Relaxed structures from a DFT study of interstitial H next to interstitial H in Si (Fd-3m)

They can include metastable forms, forms that only their symmetry keeps from distorting, and reference structures, such as a clean host or a free molecule. Many lattices were held, and may come from another functional. Learned potentials proposed many of the starting structures, and made any amorphous part.

A supercell with the defect (2 H and 64 Si atoms), relaxed in r2SCAN:
66
Lattice="10.8884 0 0 0 0 10.8885 0 -10.8885 0" pbc="T T T"
Si 0.681 -10.209 0.681
Si 6.122 -10.205 0.677
Si 3.403 -7.49 0.678
Si 8.846 -7.486 0.681
Si 0.675 -4.763 0.678
Si 6.127 -4.768 0.675
Si 3.4 -2.042 0.675
Si 8.85 -2.042 0.677
Si 4.764 -8.847 2.038
Si 10.21 -8.845 2.04
Si 2.031 -6.134 2.023
Si 7.486 -6.126 2.041
Si 4.768 -3.402 2.021
Si 10.207 -3.401 2.039
Si 2.044 -0.68 2.041
Si 7.499 -0.667 2.027
Si 3.398 -10.202 3.404
Si 8.85 -10.205 3.402
Si 0.678 -7.488 3.403
Si 6.127 -7.497 3.402
Si 3.391 -4.785 3.38
Si 8.851 -4.769 3.402
Si 0.673 -2.038 3.401
Si 6.144 -2.016 3.377
H 4.378 -3.332 4.691
Si 2.038 -8.845 4.763
Si 7.491 -8.848 4.763
Si 4.767 -6.146 4.761
Si 10.211 -6.126 4.762
Si 2.024 -3.401 4.761
Si 7.504 -3.402 4.761
Si 4.765 -0.66 4.762
Si 10.207 -0.677 4.763
H 5.104 -3.505 4.867
Si 0.674 -10.204 6.126
Si 6.125 -10.203 6.128
Si 3.402 -7.493 6.126
Si 8.852 -7.491 6.125
Si 0.678 -4.767 6.128
Si 6.142 -4.788 6.149
Si 3.387 -2.019 6.147
Si 8.85 -2.041 6.129
Si 4.765 -8.847 7.488
Si 10.209 -8.846 7.487
Si 2.046 -6.124 7.484
Si 7.509 -6.139 7.499
Si 4.764 -3.402 7.507
Si 10.211 -3.401 7.486
Si 2.029 -0.661 7.496
Si 7.484 -0.681 7.486
Si 8.844 -10.209 8.848
Si 0.681 -7.486 8.847
Si 6.123 -7.489 8.85
Si 0.677 -2.041 8.85
Si 3.401 -10.205 8.851
Si 3.399 -4.766 8.855
Si 8.853 -4.764 8.851
Si 6.125 -2.042 8.857
Si 2.043 -8.845 10.207
Si 7.486 -8.845 10.207
Si 4.766 -6.127 10.207
Si 10.21 -6.125 10.207
Si 2.038 -3.4 10.207
Si 7.491 -3.402 10.207
Si 4.764 -0.677 10.207
Si 10.209 -0.679 10.206

A supercell with the defect (2 H and 64 Si atoms), relaxed in HSE06:
66
Lattice="10.8884 0 0 0 0 10.8885 0 -10.8885 0" pbc="T T T"
Si 0.68 -10.21 0.682
Si 6.122 -10.206 0.679
Si 3.403 -7.49 0.678
Si 8.846 -7.487 0.682
Si 0.676 -4.764 0.678
Si 6.126 -4.768 0.675
Si 3.4 -2.042 0.675
Si 8.849 -2.043 0.678
Si 4.765 -8.846 2.039
Si 10.21 -8.846 2.04
Si 2.032 -6.134 2.023
Si 7.485 -6.125 2.041
Si 4.767 -3.401 2.021
Si 10.207 -3.401 2.038
Si 2.044 -0.68 2.041
Si 7.498 -0.669 2.029
Si 3.398 -10.202 3.404
Si 8.849 -10.206 3.403
Si 0.678 -7.488 3.403
Si 6.126 -7.495 3.403
Si 3.39 -4.784 3.381
Si 8.851 -4.769 3.402
Si 0.672 -2.039 3.401
Si 6.141 -2.02 3.381
H 4.38 -3.322 4.681
Si 2.039 -8.844 4.763
Si 7.49 -8.848 4.763
Si 4.768 -6.14 4.762
Si 10.211 -6.127 4.762
Si 2.024 -3.4 4.761
Si 7.503 -3.403 4.763
Si 4.764 -0.662 4.762
Si 10.207 -0.677 4.763
H 5.107 -3.494 4.858
Si 0.675 -10.204 6.126
Si 6.124 -10.204 6.128
Si 3.402 -7.492 6.126
Si 8.853 -7.493 6.125
Si 0.677 -4.768 6.128
Si 3.388 -2.02 6.146
Si 8.85 -2.042 6.129
Si 6.145 -4.791 6.152
Si 4.765 -8.846 7.487
Si 10.21 -8.847 7.487
Si 2.046 -6.124 7.484
Si 7.511 -6.141 7.501
Si 4.765 -3.402 7.501
Si 10.211 -3.401 7.486
Si 2.03 -0.662 7.496
Si 7.484 -0.681 7.486
Si 8.844 -10.21 8.849
Si 0.681 -7.486 8.847
Si 0.676 -2.042 8.85
Si 3.401 -10.205 8.851
Si 6.123 -7.491 8.851
Si 3.4 -4.766 8.854
Si 8.853 -4.765 8.853
Si 6.124 -2.043 8.856
Si 2.043 -8.845 10.207
Si 7.486 -8.846 10.208
Si 4.766 -6.127 10.206
Si 10.211 -6.125 10.208
Si 2.039 -3.4 10.206
Si 7.49 -3.402 10.207
Si 4.764 -0.676 10.207
Si 10.209 -0.68 10.207

A supercell with the defect (2 H and 64 Si atoms), relaxed in PBEsol:
66
Lattice="10.8884 0 0 0 0 10.8885 0 -10.8885 0" pbc="T T T"
Si 0.681 -10.209 0.681
Si 6.122 -10.205 0.678
Si 3.403 -7.49 0.677
Si 8.846 -7.487 0.682
Si 0.676 -4.763 0.677
Si 6.126 -4.768 0.675
Si 3.4 -2.042 0.675
Si 8.849 -2.043 0.677
Si 4.764 -8.847 2.039
Si 10.21 -8.845 2.04
Si 2.034 -6.131 2.022
Si 7.485 -6.126 2.042
Si 4.767 -3.401 2.023
Si 10.207 -3.401 2.039
Si 2.044 -0.68 2.04
Si 7.497 -0.67 2.029
Si 3.398 -10.202 3.404
Si 8.849 -10.206 3.402
Si 0.679 -7.487 3.401
Si 6.126 -7.496 3.403
Si 3.393 -4.781 3.383
Si 8.851 -4.77 3.403
Si 0.672 -2.037 3.4
Si 6.14 -2.02 3.382
H 4.356 -3.328 4.689
Si 2.038 -8.844 4.762
Si 7.49 -8.849 4.763
Si 4.768 -6.141 4.761
Si 10.212 -6.127 4.762
Si 2.025 -3.399 4.76
Si 7.502 -3.403 4.763
Si 4.764 -0.663 4.762
Si 10.206 -0.677 4.763
H 5.116 -3.509 4.874
Si 0.675 -10.204 6.125
Si 6.124 -10.204 6.128
Si 3.402 -7.492 6.125
Si 8.854 -7.493 6.124
Si 0.678 -4.768 6.128
Si 6.143 -4.787 6.149
Si 3.39 -2.021 6.143
Si 8.85 -2.042 6.129
Si 4.765 -8.846 7.487
Si 10.21 -8.847 7.488
Si 2.047 -6.124 7.484
Si 7.512 -6.14 7.499
Si 4.765 -3.401 7.502
Si 10.212 -3.401 7.486
Si 2.03 -0.661 7.494
Si 7.484 -0.682 7.486
Si 8.844 -10.21 8.848
Si 0.682 -7.485 8.847
Si 6.122 -7.489 8.849
Si 0.677 -2.041 8.848
Si 3.401 -10.204 8.851
Si 3.401 -4.765 8.854
Si 8.854 -4.764 8.852
Si 6.124 -2.042 8.856
Si 2.043 -8.845 10.207
Si 7.486 -8.845 10.207
Si 4.766 -6.126 10.206
Si 10.211 -6.125 10.208
Si 2.039 -3.399 10.206
Si 7.491 -3.402 10.207
Si 4.764 -0.676 10.207
Si 10.21 -0.679 10.206

A supercell with the defect (2 H and 64 Si atoms), relaxed in RPBE:
66
Lattice="10.8884 0 0 0 0 10.8885 0 -10.8885 0" pbc="T T T"
Si 0.681 -10.209 0.681
Si 6.122 -10.205 0.678
Si 3.403 -7.49 0.677
Si 8.846 -7.486 0.681
Si 0.676 -4.763 0.677
Si 6.127 -4.768 0.675
Si 3.4 -2.042 0.675
Si 8.85 -2.042 0.677
Si 4.764 -8.847 2.039
Si 10.21 -8.845 2.04
Si 2.031 -6.134 2.022
Si 7.485 -6.126 2.042
Si 4.767 -3.402 2.021
Si 10.207 -3.401 2.039
Si 2.044 -0.68 2.041
Si 7.499 -0.668 2.028
Si 3.398 -10.202 3.403
Si 8.85 -10.205 3.402
Si 0.678 -7.487 3.402
Si 6.127 -7.496 3.403
Si 3.391 -4.784 3.38
Si 8.851 -4.769 3.402
Si 0.672 -2.038 3.4
Si 6.142 -2.017 3.379
H 4.373 -3.327 4.688
Si 2.038 -8.844 4.762
Si 7.49 -8.849 4.763
Si 4.768 -6.143 4.761
Si 10.211 -6.127 4.763
Si 2.024 -3.4 4.761
Si 7.503 -3.403 4.762
Si 4.764 -0.661 4.762
Si 10.206 -0.677 4.763
H 5.107 -3.503 4.868
Si 0.674 -10.204 6.125
Si 6.124 -10.204 6.128
Si 3.402 -7.492 6.126
Si 8.853 -7.493 6.125
Si 0.678 -4.767 6.128
Si 3.387 -2.019 6.146
Si 8.85 -2.042 6.129
Si 6.145 -4.789 6.151
Si 4.765 -8.846 7.487
Si 10.209 -8.847 7.488
Si 2.046 -6.124 7.484
Si 7.511 -6.141 7.501
Si 4.765 -3.402 7.504
Si 10.211 -3.402 7.486
Si 2.029 -0.661 7.496
Si 7.484 -0.682 7.486
Si 8.844 -10.21 8.848
Si 0.682 -7.485 8.847
Si 6.122 -7.49 8.85
Si 0.677 -2.042 8.849
Si 3.401 -10.204 8.851
Si 3.4 -4.765 8.854
Si 8.854 -4.764 8.852
Si 6.125 -2.042 8.856
Si 2.043 -8.845 10.207
Si 7.486 -8.845 10.207
Si 4.766 -6.127 10.207
Si 10.211 -6.125 10.208
Si 2.039 -3.4 10.206
Si 7.491 -3.402 10.207
Si 4.764 -0.677 10.207
Si 10.209 -0.679 10.207
